Relaxed structures: I4/mmm SnF4(001) on Pnma CaSnO3(010)

2 cells of SnF4(001) on 1 of CaSnO3(010), with [1-10] along [001]; the film is strained by −1.1% and −4.1% in the plane and +0.5% along its normal. The learned potential PET-MAD placed the film on the substrate, for up to three pairs of terminations. DFT then relaxed up to 6 Å on each side of the interface, with the rest of the substrate held and the rest of the film rigid, and the same atoms of each slab alone.

The interface (10 Ca, 40 F, 30 O and 20 Sn atoms), relaxed in r2SCAN+rVV10:
100
Lattice="5.5101 0 0 0 5.6828 0 0 0 53.76" pbc="T T F"
O 3.768 1.106 7.091
O 4.495 3.949 7.09
Sn 5.419 0.029 7.502
Sn 2.847 2.871 7.501
O 1.173 1.613 7.839
O 1.582 4.454 7.84
Ca 2.654 0.288 9.372
Ca 0.101 3.129 9.373
O 3.332 2.624 9.455
O 4.933 5.465 9.456
O 1.091 1.69 10.959
O 1.663 4.531 10.96
Sn 2.755 2.835 11.413
Sn 0 5.676 11.414
O 3.842 1.141 11.837
O 4.423 3.982 11.837
O 0.57 0.218 13.383
Ca 5.433 2.535 13.383
O 2.185 3.059 13.383
Ca 2.832 5.377 13.383
O 3.842 1.141 14.929
O 4.423 3.982 14.929
Sn 0 0 15.354
Sn 2.755 2.841 15.354
O 1.087 1.7 15.78
O 1.668 4.542 15.78
Ca 2.678 0.306 17.326
O 3.325 2.624 17.326
Ca 0.077 3.147 17.326
O 4.94 5.465 17.326
O 1.087 1.7 18.872
O 1.668 4.542 18.872
Sn 0 0 19.297
Sn 2.755 2.841 19.297
O 3.842 1.141 19.723
O 4.423 3.982 19.723
O 0.574 0.227 21.265
Ca 5.432 2.533 21.257
O 2.18 3.069 21.265
Ca 2.832 5.374 21.256
O 3.818 1.131 22.799
O 4.445 3.972 22.799
Sn 0.012 0.018 23.239
Sn 2.74 2.859 23.239
O 1.048 1.744 23.654
O 1.704 4.585 23.654
Ca 2.839 0.361 25.067
Ca 5.423 3.203 25.066
O 3.26 2.613 25.178
O 5.001 5.455 25.178
F 0.168 2.785 27.372
F 2.561 5.624 27.371
F 4.4 1.072 29.068
F 3.835 3.912 29.07
F 1.659 1.634 29.253
Sn 5.498 2.764 29.282
F 1.066 4.476 29.255
Sn 2.738 5.605 29.281
F 5.421 2.814 31.177
F 2.81 5.657 31.177
F 0.012 0.027 31.287
F 2.709 2.869 31.287
Sn 5.494 0.023 33.189
F 1.36 1.444 33.187
F 4.114 1.442 33.187
Sn 2.739 2.864 33.189
F 1.359 4.283 33.187
F 4.115 4.286 33.187
F 2.737 0.021 35.102
F 5.492 0.022 35.096
F 2.737 2.863 35.096
F 5.492 2.863 35.102
Sn 2.739 0.023 37.009
F 1.359 1.442 37.008
F 4.115 1.444 37.008
Sn 5.494 2.864 37.009
F 1.36 4.286 37.008
F 4.114 4.283 37.008
F 2.737 0.022 38.917
F 5.492 0.021 38.922
F 2.737 2.863 38.922
F 5.492 2.863 38.917
Sn 5.494 0.023 40.83
F 1.36 1.444 40.828
F 4.114 1.442 40.828
Sn 2.739 2.864 40.83
F 1.359 4.283 40.828
F 4.115 4.286 40.828
F 5.492 0.024 42.728
F 2.737 2.865 42.728
F 2.734 0.023 42.846
F 5.489 2.865 42.846
Sn 2.735 0.018 44.743
Sn 5.49 2.859 44.743
F 1.363 1.445 44.761
F 4.116 1.435 44.761
F 1.361 4.276 44.761
F 4.118 4.287 44.761
F 2.725 0.017 46.625
F 5.48 2.859 46.625

The strained slab of I4/mmm SnF4(001) alone (40 F and 10 Sn atoms), relaxed in r2SCAN+rVV10:
50
Lattice="5.5101 0 0 0 5.6828 0 0 0 33.6" pbc="T T F"
F 2.737 0.025 7.154
F 5.489 2.862 7.153
Sn 2.736 0.021 9.026
F 1.042 1.134 8.995
F 3.798 1.749 8.997
Sn 5.491 2.862 9.025
F 1.674 3.976 8.992
F 4.431 4.592 8.994
F 2.734 0.02 10.916
F 5.492 2.867 10.916
F 5.489 0.028 11.176
F 2.736 2.866 11.176
Sn 5.491 0.028 13.064
F 1.356 1.449 13.063
F 4.111 1.447 13.063
Sn 2.736 2.869 13.064
F 1.355 4.288 13.063
F 4.112 4.291 13.063
F 2.733 0.026 14.977
F 5.489 0.027 14.972
F 2.734 2.868 14.972
F 5.489 2.868 14.977
Sn 2.736 0.028 16.885
F 1.355 1.447 16.884
F 4.112 1.449 16.883
Sn 5.491 2.869 16.885
F 1.356 4.291 16.883
F 4.111 4.288 16.884
F 2.734 0.027 18.792
F 5.489 0.026 18.798
F 2.733 2.868 18.798
F 5.489 2.868 18.792
Sn 5.491 0.028 20.706
F 1.356 1.449 20.704
F 4.111 1.447 20.704
Sn 2.736 2.869 20.706
F 1.355 4.288 20.704
F 4.112 4.291 20.704
F 5.488 0.029 22.603
F 2.733 2.87 22.603
F 2.73 0.028 22.721
F 5.485 2.87 22.721
Sn 2.731 0.023 24.619
F 4.113 1.44 24.637
F 1.359 1.45 24.637
Sn 5.486 2.864 24.619
F 1.358 4.281 24.637
F 4.114 4.292 24.637
F 2.721 0.022 26.5
F 5.476 2.864 26.5

The interface (10 Ca, 40 F, 30 O and 20 Sn atoms), relaxed in r2SCAN+rVV10:
100
Lattice="5.5101 0 0 0 5.6828 0 0 0 53.76" pbc="T T F"
O 3.226 2.615 7.289
O 5.038 5.455 7.29
Ca 2.883 0.353 7.479
Ca 5.385 3.196 7.479
O 1.038 1.751 8.855
O 1.718 4.591 8.856
Sn 0.018 0.011 9.247
Sn 2.738 2.852 9.246
O 3.804 1.102 9.668
O 4.463 3.944 9.668
O 0.571 0.222 11.221
Ca 5.439 2.531 11.235
O 2.184 3.063 11.221
Ca 2.826 5.372 11.235
O 3.842 1.141 12.764
O 4.423 3.982 12.764
Sn 0 0 13.189
Sn 2.755 2.841 13.189
O 1.087 1.7 13.615
O 1.668 4.542 13.615
Ca 2.678 0.306 15.161
O 3.325 2.624 15.161
Ca 0.077 3.147 15.161
O 4.94 5.465 15.161
O 1.087 1.7 16.707
O 1.668 4.542 16.707
Sn 0 0 17.132
Sn 2.755 2.841 17.132
O 3.842 1.141 17.558
O 4.423 3.982 17.558
O 0.57 0.218 19.103
Ca 5.433 2.535 19.103
O 2.185 3.059 19.103
Ca 2.832 5.377 19.103
O 3.856 1.151 20.622
O 4.409 3.992 20.622
Sn 2.758 2.833 21.068
Sn 5.507 5.674 21.067
O 1.097 1.683 21.522
O 1.658 4.524 21.522
O 3.346 2.619 23.025
O 4.918 5.46 23.025
Ca 2.645 0.279 23.102
Ca 0.11 3.12 23.102
O 1.196 1.591 24.611
O 1.558 4.432 24.611
Sn 5.437 0.025 24.978
Sn 2.827 2.866 24.978
O 3.832 1.153 25.426
O 4.432 3.995 25.427
F 0.449 0.147 27.198
F 2.306 2.986 27.199
F 4.386 1.864 28.768
F 3.881 4.706 28.768
Sn 0.002 0.202 29.064
Sn 2.755 3.043 29.064
F 1.64 1.365 29.19
F 1.118 4.207 29.189
F 5.339 0.135 30.951
F 2.93 2.978 30.951
F 2.692 0.035 31.103
F 0.068 2.875 31.104
Sn 2.759 0.044 33
F 1.379 1.462 32.998
F 4.135 1.465 32.998
Sn 0.004 2.885 33
F 1.38 4.306 32.998
F 4.134 4.304 32.998
F 0.002 0.042 34.913
F 2.757 0.042 34.907
F 0.002 2.884 34.907
F 2.757 2.883 34.913
Sn 0.004 0.044 36.82
F 1.38 1.465 36.819
F 4.134 1.462 36.819
Sn 2.759 2.885 36.82
F 1.379 4.304 36.819
F 4.135 4.306 36.819
F 0.002 0.042 38.727
F 2.757 0.042 38.733
F 0.002 2.883 38.733
F 2.757 2.884 38.727
Sn 2.759 0.044 40.641
F 1.379 1.462 40.639
F 4.135 1.465 40.639
Sn 0.004 2.885 40.641
F 1.38 4.306 40.639
F 4.134 4.304 40.639
F 2.756 0.044 42.539
F 0.001 2.886 42.539
F 5.508 0.044 42.657
F 2.753 2.885 42.657
Sn 5.509 0.038 44.554
F 1.381 1.455 44.572
F 4.138 1.466 44.572
Sn 2.754 2.88 44.554
F 1.383 4.307 44.572
F 4.136 4.297 44.572
F 5.5 0.038 46.435
F 2.744 2.879 46.435
